Relaxed structures from a DFT study of these cases:
- Al vacancy in AuAl (P21/m)
- Al on Au's site in AuAl (P21/m)
- Au vacancy in AuAl (P21/m)
- interstitial Au in AuAl (P21/m)
- interstitial Al in AuAl (P21/m)
- Au on Al's site in AuAl (P21/m)

They can include metastable forms and reference structures, such as a clean host or a free molecule. Learned potentials proposed many of the starting structures, and made any amorphous part.

A periodic cell (Al121Au120), relaxed in r2SCAN:
241
Lattice="-5.8495 10.2845 -12.6805 5.8495 10.2845 12.6805 12.8921 10.2845 -6.3193" pbc="T T T"
Au 1.778 16.27 -15.82
Au 5.73 17.994 -15.835
Au 8.1 19.712 -15.804
Al 3.357 17.992 -14.702
Al 6.348 16.286 -13.794
Al 6.354 19.712 -13.798
Au 2.456 16.259 -12.804
Au 8.762 16.298 -12.783
Au 8.767 19.712 -12.775
Au 8.762 23.125 -12.783
Au 4.853 14.548 -12.569
Au -1.478 14.557 -12.537
Au 4.838 18.002 -12.55
Al 0.946 14.543 -11.55
Al 7.272 14.572 -11.541
Al 7.249 18 -11.522
Al 7.249 21.424 -11.522
Al 3.937 12.819 -10.656
Al -2.426 9.427 -10.621
Al -2.438 12.838 -10.64
Al 3.937 16.275 -10.647
Al 10.207 16.306 -10.611
Al 3.932 19.712 -10.624
Al 10.238 19.712 -10.617
Al 10.207 23.117 -10.611
Al 10.227 26.519 -10.603
Au -0.834 11.136 -9.528
Au 5.505 11.121 -9.519
Au 1.549 12.808 -9.52
Au 7.878 12.848 -9.484
Au -0.822 14.54 -9.547
Au 5.526 14.553 -9.549
Au 1.575 16.246 -9.53
Au 7.857 16.297 -9.46
Au 5.491 17.992 -9.507
Au 7.864 19.712 -9.477
Au 5.491 21.432 -9.507
Au 7.857 23.127 -9.46
Al 3.19 14.476 -8.463
Al -3.195 7.718 -8.38
Al -3.195 11.137 -8.38
Al 3.149 11.128 -8.368
Al 3.11 18.016 -8.369
Al 9.457 18.009 -8.361
Al 9.457 21.415 -8.361
Al 9.468 11.162 -8.33
Al 9.434 14.583 -8.349
Al 9.434 24.841 -8.349
Al -0.214 9.427 -7.465
Al -0.202 12.838 -7.492
Al 6.143 12.831 -7.481
Al -0.204 16.187 -7.533
Al 6.081 16.288 -7.457
Al 6.088 19.712 -7.473
Al 6.081 23.136 -7.457
Al 6.08 9.427 -7.404
Au 2.292 16.109 -6.635
Au 2.205 12.85 -6.464
Au 2.207 9.427 -6.442
Au 8.519 9.427 -6.41
Au 8.54 12.856 -6.429
Au 8.511 16.305 -6.44
Au 8.502 19.712 -6.443
Au 8.511 23.119 -6.44
Au 8.54 26.568 -6.429
Au 2.069 19.712 -6.345
Au -1.723 7.711 -6.218
Au 4.6 7.683 -6.193
Au -1.723 11.144 -6.218
Au 10.916 11.137 -6.156
Au 4.6 11.172 -6.193
Au -1.726 14.525 -6.21
Au 4.637 14.511 -6.229
Au 10.916 14.59 -6.194
Au 4.548 18.025 -6.199
Au 10.923 18.018 -6.2
Au 4.548 21.399 -6.199
Au 10.923 21.406 -6.2
Au 10.916 24.834 -6.194
Au 10.916 28.287 -6.156
Al 0.692 7.707 -5.198
Al 7.017 7.703 -5.172
Al 0.692 11.148 -5.198
Al 7.017 11.152 -5.172
Al 13.34 11.154 -5.164
Al 0.685 14.506 -5.183
Al 7.023 14.571 -5.198
Al 13.333 14.583 -5.17
Al 0.871 17.479 -5.176
Al 6.985 18.005 -5.196
Al 13.345 18.011 -5.177
Al 6.985 21.419 -5.196
Al 13.345 21.413 -5.177
Al 13.333 24.841 -5.17
Al 7.023 24.853 -5.198
Al 13.34 28.27 -5.164
Al 3.672 6.003 -4.274
Al 3.676 9.427 -4.29
Al 3.672 12.852 -4.274
Al 9.999 12.871 -4.26
Al 3.616 16.245 -4.331
Al 9.995 16.3 -4.284
Al 3.669 19.712 -4.253
Al 9.988 19.712 -4.283
Al 9.995 23.124 -4.284
Al 9.999 26.553 -4.26
Al 9.985 9.427 -4.248
Au -1.091 4.337 -3.16
Au -1.068 7.713 -3.186
Au 5.263 7.72 -3.166
Au 1.304 9.427 -3.158
Au -1.068 11.142 -3.186
Au 5.263 11.135 -3.166
Au 11.58 11.146 -3.154
Au -1.091 14.518 -3.16
Au 5.259 14.592 -3.195
Au 11.584 14.589 -3.158
Au -1.083 17.977 -3.197
Au 5.236 17.954 -3.197
Au 11.596 18.006 -3.173
Au 7.608 19.712 -3.153
Au 11.596 21.418 -3.173
Au 5.236 21.47 -3.197
Au 11.584 24.835 -3.158
Au 1.308 5.999 -3.13
Au 7.625 9.427 -3.12
Au 1.308 12.856 -3.13
Au 7.627 12.869 -3.139
Au 13.948 12.855 -3.117
Au 7.629 16.295 -3.149
Au 13.964 16.278 -3.125
Au 13.993 19.712 -3.138
Au 7.629 23.129 -3.149
Au 13.964 23.145 -3.125
Au 13.948 26.569 -3.117
Au 1.29 16.195 -3.032
Au 1.332 19.712 -3.037
Al 2.941 4.333 -2.008
Al 2.894 7.723 -2.035
Al 2.894 11.132 -2.035
Al 9.207 11.148 -2.021
Al 2.941 14.522 -2.008
Al 9.215 14.592 -2.034
Al 2.897 17.954 -2.028
Al 9.223 18.009 -2.042
Al 9.223 21.415 -2.042
Al 2.897 21.47 -2.028
Al 9.215 24.832 -2.034
Al 5.853 19.712 -1.163
Al -0.497 2.567 -1.098
Al -0.457 6.017 -1.116
Al 5.879 5.972 -1.137
Al -0.438 9.427 -1.141
Al 5.877 9.427 -1.113
Al -0.457 12.838 -1.116
Al 5.879 12.883 -1.137
Al 12.198 12.853 -1.114
Al -0.497 16.288 -1.098
Al 5.873 16.297 -1.128
Al 12.221 16.307 -1.116
Al -0.473 19.712 -1.079
Al 12.228 19.712 -1.139
Al 5.873 23.127 -1.128
Al 12.221 23.117 -1.116
Au 1.948 2.586 -0.11
Au 1.959 6.009 -0.11
Au 1.977 9.427 -0.11
Au 8.292 9.427 -0.091
Au 1.959 12.846 -0.11
Au 8.305 12.881 -0.123
Au 1.948 16.268 -0.11
Au 8.295 16.313 -0.117
Au 14.632 16.285 -0.097
Au 1.953 19.712 -0.075
Au 8.286 19.712 -0.135
Au 14.655 19.712 -0.147
Au 8.295 23.111 -0.117
Au 14.632 23.139 -0.097
Au 4.372 7.696 0.114
Au 10.687 11.138 0.131
Au 4.372 11.159 0.114
Au 4.371 14.583 0.144
Au 10.703 14.592 0.112
Au 4.352 18.009 0.124
Au 10.709 18.021 0.12
Au 4.352 21.415 0.124
Au 10.709 21.403 0.12
Al 6.796 7.68 1.117
Al 6.796 11.175 1.117
Al 6.796 14.597 1.131
Al 13.121 14.567 1.139
Al 6.766 18.026 1.128
Al 6.766 21.398 1.128
Al 13.131 18.031 1.158
Al 13.131 21.393 1.158
Al 3.418 5.964 2.035
Al 3.478 9.427 2.037
Al 3.418 12.891 2.035
Al 9.787 12.864 2.033
Al 3.411 16.302 2.041
Al 9.786 16.32 2.024
Al 9.743 19.712 2.042
Al 15.892 19.712 2.112
Al 16.077 23.19 2.078
Au 5.045 7.65 3.1
Au 5.045 11.205 3.1
Au 5.027 14.599 3.134
Au 11.376 14.586 3.132
Au 7.413 9.427 3.154
Au 7.425 12.893 3.15
Au 7.399 16.331 3.161
Au 13.727 16.292 3.196
Au 5.015 18.004 3.153
Au 11.354 18.018 3.162
Au 7.392 19.712 3.205
Au 13.684 19.712 3.308
Al 9.039 14.664 4.218
Al 2.661 4.269 4.299
Al 2.685 7.695 4.268
Al 8.959 11.123 4.312
Al 2.685 11.16 4.268
Al 2.661 14.586 4.299
Al 8.998 18.011 4.312
Al 15.317 17.977 4.351
Al 5.573 9.427 4.967
Al 5.645 12.952 5.148
Al 5.648 16.302 5.189
Al 11.993 16.308 5.2
Au 8.141 13.03 6.045
Au 8.055 16.289 6.216
Au 4.152 7.627 6.418
Au 4.152 11.227 6.418
Au 4.124 14.615 6.47
Au 10.486 14.629 6.452
Al 6.721 11.66 7.504
Al 6.534 14.634 7.497
Al 5.554 9.427 7.61
Al 9.466 12.894 8.35
Au 4.766 11.163 9.484
Au 11.109 14.548 9.486
Au 7.139 12.944 9.649

A periodic cell (Al120Au121), relaxed in r2SCAN:
241
Lattice="-5.8495 10.2845 -12.6805 5.8495 10.2845 12.6805 12.8921 10.2845 -6.3193" pbc="T T T"
Au 1.771 16.29 -15.815
Au 5.73 17.993 -15.824
Au 8.104 19.712 -15.784
Al 3.357 17.999 -14.698
Al 6.346 16.289 -13.787
Al 6.357 19.712 -13.788
Au 2.44 16.288 -12.782
Au 8.766 16.298 -12.78
Au 8.769 19.712 -12.774
Au 8.766 23.126 -12.78
Au 4.829 14.569 -12.558
Au -1.473 14.563 -12.543
Au 4.839 18.008 -12.546
Al 0.948 14.539 -11.558
Al 7.243 14.598 -11.533
Al 7.253 18.002 -11.517
Al 7.253 21.422 -11.517
Al 3.931 12.826 -10.658
Al -2.413 9.427 -10.602
Al -2.438 12.836 -10.639
Al 3.944 16.284 -10.638
Al 10.222 16.302 -10.613
Al 3.918 19.712 -10.622
Al 10.229 19.712 -10.611
Al 10.222 23.122 -10.613
Al 10.22 26.559 -10.611
Au -0.817 14.531 -9.558
Au -0.825 11.149 -9.523
Au 5.514 11.121 -9.535
Au 1.556 12.813 -9.51
Au 7.87 12.849 -9.49
Au 5.517 14.552 -9.535
Au 1.57 16.251 -9.539
Au 7.862 16.291 -9.465
Au 5.497 18.004 -9.501
Au 7.866 19.712 -9.466
Au 5.497 21.419 -9.501
Au 7.862 23.133 -9.465
Al -3.186 7.716 -8.374
Al -3.186 11.139 -8.374
Al 3.159 11.126 -8.38
Al 3.178 14.496 -8.442
Al 9.444 14.571 -8.361
Al 3.129 17.989 -8.377
Al 9.457 17.999 -8.362
Al 9.457 21.425 -8.362
Al 9.444 24.852 -8.361
Al 9.45 11.147 -8.349
Al -0.203 9.427 -7.475
Al 6.112 9.427 -7.453
Al -0.205 12.845 -7.477
Al 6.134 12.828 -7.479
Al -0.169 16.147 -7.545
Al 6.107 16.265 -7.463
Al 6.101 19.712 -7.452
Al 6.107 23.159 -7.463
Au 2.288 16.148 -6.595
Au 2.21 9.427 -6.457
Au 2.213 12.84 -6.467
Au 2.264 19.712 -6.526
Au 8.522 9.427 -6.427
Au 8.538 12.845 -6.443
Au 8.525 16.279 -6.442
Au 8.523 19.712 -6.444
Au 8.525 23.145 -6.442
Au -1.717 7.727 -6.214
Au 4.607 7.708 -6.205
Au -1.717 11.128 -6.214
Au 4.607 11.147 -6.205
Au 10.916 11.132 -6.161
Au -1.72 14.542 -6.192
Au 4.633 14.517 -6.223
Au 10.917 14.578 -6.193
Au 4.601 17.975 -6.199
Au 10.922 17.994 -6.205
Au 4.601 21.449 -6.199
Au 10.922 21.43 -6.205
Au 10.917 24.846 -6.193
Au 10.916 28.292 -6.161
Al 0.699 7.716 -5.193
Al 7.016 7.711 -5.185
Al 0.699 11.139 -5.193
Al 7.016 11.144 -5.185
Al 13.343 11.154 -5.15
Al 0.706 14.504 -5.179
Al 7.026 14.553 -5.196
Al 13.335 14.575 -5.172
Al 0.779 17.486 -5.151
Al 7.019 17.991 -5.198
Al 13.336 17.988 -5.187
Al 7.019 21.433 -5.198
Al 13.336 21.436 -5.187
Al 13.335 24.849 -5.172
Al 7.026 24.871 -5.196
Al 13.343 28.27 -5.15
Al 3.678 6.013 -4.281
Al 3.66 9.427 -4.291
Al 9.992 9.427 -4.253
Al 3.678 12.842 -4.281
Al 9.984 12.853 -4.267
Al 3.626 16.254 -4.315
Al 9.995 16.28 -4.279
Al 3.64 19.712 -4.292
Al 10.002 19.712 -4.291
Al 9.995 23.144 -4.279
Al 9.984 26.571 -4.267
Au -1.086 4.315 -3.178
Au -1.068 7.721 -3.186
Au 5.26 7.733 -3.172
Au -1.068 11.134 -3.186
Au 5.26 11.122 -3.172
Au -1.086 14.54 -3.178
Au 5.264 14.579 -3.193
Au 11.576 14.56 -3.163
Au 5.253 17.973 -3.211
Au 11.589 17.992 -3.178
Au 7.619 19.712 -3.16
Au 13.946 19.712 -3.167
Au 11.589 21.432 -3.178
Au 5.253 21.451 -3.211
Au 11.576 24.864 -3.163
Au 1.308 6 -3.13
Au 1.303 9.427 -3.14
Au 7.629 9.427 -3.131
Au 11.58 11.146 -3.143
Au 7.62 12.849 -3.134
Au 13.952 12.847 -3.112
Au 1.308 12.855 -3.13
Au 13.95 16.244 -3.127
Au 7.632 16.279 -3.146
Au -1.083 17.912 -3.08
Au 7.632 23.144 -3.146
Au 13.95 23.18 -3.127
Au 13.952 26.576 -3.112
Au 1.308 16.215 -3.031
Au 1.401 19.712 -2.934
Al 9.22 18.003 -2.051
Al 9.22 21.421 -2.051
Al 2.943 4.332 -2.015
Al 2.898 7.72 -2.029
Al 2.898 11.135 -2.029
Al 9.207 11.14 -2.017
Al 2.943 14.523 -2.015
Al 9.207 14.565 -2.028
Al 2.938 17.943 -2.019
Al 2.938 21.481 -2.019
Al 9.207 24.859 -2.028
Al 5.856 19.712 -1.164
Al -0.472 2.581 -1.076
Al -0.458 5.999 -1.132
Al 5.872 5.997 -1.129
Al -0.455 9.427 -1.13
Al 5.869 9.427 -1.11
Al -0.458 12.856 -1.132
Al 5.872 12.858 -1.129
Al 12.196 12.851 -1.107
Al -0.472 16.274 -1.076
Al 5.87 16.301 -1.136
Al 12.188 16.276 -1.126
Al -0.46 19.712 -1.067
Al 12.237 19.712 -1.138
Al 5.87 23.123 -1.136
Al 12.188 23.148 -1.126
Au 1.962 2.584 -0.105
Au 1.961 6.001 -0.114
Au 1.96 9.427 -0.11
Au 8.284 9.427 -0.091
Au 1.961 12.853 -0.114
Au 8.29 12.851 -0.102
Au 14.576 16.228 -0.1
Au 1.962 16.271 -0.105
Au 8.295 16.311 -0.125
Au 8.286 19.712 -0.142
Au 14.67 19.712 -0.105
Au 8.295 23.113 -0.125
Au 14.576 23.196 -0.1
Au 1.964 19.712 -0.045
Au 4.36 7.705 0.135
Au 4.36 11.15 0.135
Au 10.689 11.131 0.134
Au 4.377 14.577 0.138
Au 10.679 14.57 0.122
Au 4.361 18.01 0.139
Au 10.704 18.016 0.107
Au 4.361 21.414 0.139
Au 10.704 21.408 0.107
Al 13.093 14.542 1.148
Al 6.798 14.601 1.122
Al 6.776 18.022 1.13
Al 13.126 18.012 1.132
Al 6.776 21.402 1.13
Al 13.126 21.411 1.132
Al 6.772 7.707 1.151
Al 6.772 11.148 1.151
Al 3.414 5.959 2.04
Al 3.451 9.427 2.042
Al 3.414 12.896 2.04
Al 9.793 12.855 2.042
Al 3.412 16.303 2.041
Al 9.78 16.313 2.023
Al 9.752 19.712 2.03
Al 16.064 19.712 2.088
Al 16.07 23.149 2.07
Au 5.016 7.659 3.148
Au 5.016 11.196 3.148
Au 7.42 12.888 3.142
Au 5.032 14.608 3.123
Au 11.367 14.588 3.145
Au 11.363 18.018 3.145
Au 7.397 9.427 3.184
Au 7.406 16.326 3.171
Au 13.72 16.29 3.191
Au 5.025 17.991 3.158
Au 7.399 19.712 3.196
Au 13.727 19.712 3.219
Al 2.604 7.705 4.243
Al 2.604 11.15 4.243
Al 9.028 14.643 4.238
Al 2.674 4.257 4.302
Al 8.979 11.15 4.303
Al 2.674 14.598 4.302
Al 9.008 18.013 4.301
Al 15.3 17.992 4.332
Al 5.547 9.427 5.007
Al 5.681 12.992 5.135
Al 5.645 16.295 5.203
Al 11.984 16.311 5.201
Au 8.138 12.992 6.086
Au 8.062 16.299 6.214
Au 14.388 16.294 6.237
Au 4.064 7.49 6.309
Au 4.064 11.365 6.309
Au 4.129 14.597 6.488
Au 10.483 14.622 6.458
Au 5.629 9.427 7.516
Al 6.628 11.653 7.529
Al 6.555 14.635 7.502
Al 9.476 12.885 8.366
Au 11.113 14.56 9.488
Au 4.766 11.228 9.6
Au 7.158 12.924 9.649

A periodic cell (Al120Au121), relaxed in r2SCAN:
241
Lattice="-5.8495 10.2845 -12.6805 5.8495 10.2845 12.6805 12.8921 10.2845 -6.3193" pbc="T T T"
Au 1.791 16.295 -15.788
Au 5.763 18.002 -15.83
Au 8.133 19.713 -15.8
Al 3.383 18.016 -14.693
Al 6.343 16.307 -13.821
Al 6.374 19.702 -13.772
Au 2.437 16.302 -12.798
Au 8.787 16.321 -12.814
Au 8.779 19.7 -12.769
Au 8.775 23.138 -12.797
Au 4.816 14.589 -12.561
Au -1.473 14.57 -12.532
Au 4.847 18.007 -12.528
Al 7.213 14.676 -11.629
Al 0.951 14.573 -11.537
Al 7.27 17.989 -11.502
Al 7.27 21.426 -11.525
Al 10.241 26.519 -10.657
Al -2.387 9.443 -10.606
Al -2.423 12.846 -10.64
Al 3.939 12.846 -10.623
Al 3.871 16.31 -10.635
Al 10.241 16.268 -10.621
Al 3.921 19.709 -10.603
Al 10.239 19.707 -10.61
Al 10.225 23.13 -10.627
Au 7.829 13.058 -9.667
Au -0.811 11.163 -9.519
Au 1.565 12.857 -9.489
Au -0.819 14.558 -9.539
Au 5.453 14.622 -9.529
Au 7.883 16.246 -9.472
Au 1.525 16.297 -9.485
Au 5.506 17.984 -9.517
Au 7.874 19.722 -9.466
Au 5.501 21.426 -9.511
Au 7.867 23.115 -9.467
Au 5.566 11.167 -9.435
Al -3.171 7.717 -8.392
Al -3.178 11.142 -8.372
Al 3.144 11.149 -8.37
Al 3.118 14.592 -8.374
Al 3.135 17.991 -8.377
Al 9.452 17.981 -8.381
Al 9.478 21.421 -8.358
Al 9.452 24.835 -8.373
Al 9.479 14.51 -8.34
Al 8.269 11.248 -8.032
Al -0.202 9.424 -7.482
Al 6.087 9.36 -7.469
Al -0.199 12.852 -7.474
Al -0.206 16.254 -7.486
Al 6.1 16.295 -7.473
Al 6.11 19.702 -7.468
Al 6.099 23.135 -7.462
Al 6.077 12.974 -7.443
Au 2.209 9.419 -6.46
Au 8.532 16.265 -6.481
Au 2.213 19.682 -6.472
Au 8.523 23.141 -6.457
Au 2.204 12.863 -6.449
Au 2.185 16.3 -6.437
Au 8.522 19.702 -6.45
Au 8.528 26.527 -6.404
Au -1.713 7.717 -6.218
Au 4.574 7.676 -6.215
Au 8.422 9.315 -6.22
Au -1.714 11.134 -6.217
Au 4.593 11.153 -6.215
Au 8.485 13.005 -6.229
Au 10.948 14.529 -6.194
Au -1.718 14.556 -6.229
Au 4.556 14.616 -6.179
Au 4.602 17.999 -6.202
Au 10.924 17.998 -6.219
Au 4.599 21.414 -6.206
Au 10.92 21.418 -6.19
Au 10.936 24.842 -6.209
Au 10.945 28.252 -6.159
Au 10.953 11.258 -6.075
Al 0.694 7.709 -5.199
Al 0.703 11.136 -5.209
Al 6.973 11.167 -5.192
Al 0.69 14.564 -5.195
Al 13.358 14.558 -5.185
Al 0.682 18.006 -5.207
Al 7.024 17.976 -5.193
Al 13.339 18.004 -5.198
Al 7.019 21.424 -5.197
Al 13.335 21.417 -5.182
Al 7.005 24.827 -5.18
Al 13.345 24.852 -5.191
Al 13.363 28.28 -5.173
Al 6.936 7.584 -5.144
Al 13.377 11.185 -5.143
Al 6.934 14.716 -5.122
Al 3.664 6.008 -4.284
Al 3.669 9.42 -4.298
Al 3.672 12.857 -4.282
Al 3.666 16.289 -4.263
Al 9.968 16.282 -4.303
Al 3.67 19.704 -4.29
Al 9.993 19.704 -4.288
Al 9.978 23.145 -4.289
Al 10.008 26.579 -4.253
Al 10.041 9.433 -4.224
Al 10.053 12.853 -4.186
Au -1.07 4.259 -3.182
Au -1.068 7.709 -3.189
Au 1.299 9.431 -3.157
Au -1.066 11.141 -3.203
Au 5.257 11.134 -3.177
Au 7.638 12.853 -3.151
Au -1.066 14.535 -3.183
Au 11.596 14.61 -3.176
Au -1.031 17.92 -3.227
Au 5.262 18.003 -3.175
Au 11.58 17.979 -3.201
Au 7.631 19.701 -3.151
Au 5.267 21.417 -3.184
Au 11.572 21.436 -3.187
Au 11.584 24.849 -3.186
Au 1.297 5.992 -3.139
Au 5.248 7.724 -3.142
Au 7.636 9.436 -3.132
Au 11.621 11.118 -3.106
Au 1.304 12.839 -3.149
Au 13.96 12.856 -3.114
Au 5.245 14.568 -3.126
Au 1.317 16.263 -3.135
Au 7.624 16.305 -3.094
Au 13.967 16.282 -3.148
Au 1.32 19.678 -3.145
Au 13.939 19.709 -3.137
Au 7.625 23.144 -3.134
Au 13.948 23.154 -3.144
Au 13.967 26.566 -3.139
Al 2.889 21.422 -2.059
Al 2.947 4.333 -2.021
Al 2.87 7.716 -2.038
Al 2.894 11.135 -2.045
Al 9.216 11.133 -1.997
Al 2.875 14.55 -2.022
Al 9.218 14.577 -2.028
Al 2.904 17.996 -2.021
Al 9.234 18.018 -2.029
Al 9.209 21.419 -2.041
Al 9.221 24.845 -2.032
Al -0.425 2.544 -1.165
Al 12.165 19.71 -1.153
Al -0.461 5.977 -1.13
Al 5.871 6 -1.109
Al -0.459 9.434 -1.147
Al 5.891 9.436 -1.122
Al -0.453 12.836 -1.136
Al 5.888 12.84 -1.133
Al 12.2 12.852 -1.116
Al -0.445 16.285 -1.132
Al 5.855 16.298 -1.105
Al 12.182 16.274 -1.141
Al 5.89 19.713 -1.126
Al -0.334 19.768 -1.061
Al 5.878 23.147 -1.129
Al 12.178 23.144 -1.134
Au 1.983 2.581 -0.136
Au 1.965 6.003 -0.105
Au 1.958 9.433 -0.125
Au 8.291 9.426 -0.072
Au 1.959 12.842 -0.107
Au 8.29 12.848 -0.104
Au 14.616 16.234 -0.136
Au 1.974 16.28 -0.111
Au 8.284 16.288 -0.122
Au 2.002 19.733 -0.071
Au 8.297 19.721 -0.086
Au 14.59 19.72 -0.114
Au 8.296 23.132 -0.1
Au 14.59 23.154 -0.102
Au 4.358 7.728 0.116
Au 4.361 11.141 0.118
Au 4.364 14.55 0.126
Au 10.68 14.556 0.126
Au 4.367 18.013 0.14
Au 10.673 17.993 0.136
Au 4.37 21.432 0.11
Au 10.679 21.425 0.126
Au 10.696 11.134 0.154
Al 13.089 14.527 1.131
Al 6.778 14.571 1.135
Al 13.075 17.92 1.052
Al 6.774 21.432 1.143
Al 13.068 21.426 1.127
Al 6.762 7.714 1.151
Al 6.764 11.142 1.15
Al 6.79 18.002 1.151
Al 16.231 19.749 1.864
Al 3.448 6.014 2.048
Al 3.416 9.433 2.045
Al 3.441 16.28 2.041
Al 9.72 16.251 2.037
Al 3.43 12.845 2.052
Al 9.756 12.841 2.055
Al 9.804 19.741 2.074
Al 16.054 23.119 2.085
Au 13.647 19.517 2.997
Au 5.02 14.564 3.146
Au 13.674 16.223 3.118
Au 5.014 7.736 3.168
Au 7.395 9.434 3.193
Au 5.009 11.132 3.171
Au 7.392 12.842 3.175
Au 11.331 14.551 3.153
Au 7.378 16.271 3.198
Au 11.303 17.934 3.156
Au 5.037 17.994 3.154
Au 7.412 19.727 3.189
Al 2.674 4.279 4.275
Al 2.636 7.716 4.291
Al 8.986 11.146 4.314
Al 2.62 11.152 4.295
Al 2.66 14.565 4.299
Al 8.978 14.563 4.294
Al 15.303 17.699 4.327
Al 8.963 17.984 4.292
Au 16.088 20.071 4.337
Al 5.633 9.43 5.214
Al 5.672 12.911 5.184
Al 5.624 16.275 5.211
Al 11.977 16.261 5.201
Au 8.077 12.893 6.224
Au 8.042 16.276 6.222
Au 4.117 7.674 6.423
Au 4.136 11.217 6.404
Au 4.113 14.554 6.475
Au 10.454 14.581 6.463
Al 6.621 11.149 7.403
Al 6.534 14.588 7.48
Al 9.57 12.877 8.386
Au 4.993 11.315 9.321
Au 7.253 12.948 9.524
Au 11.131 14.597 9.506
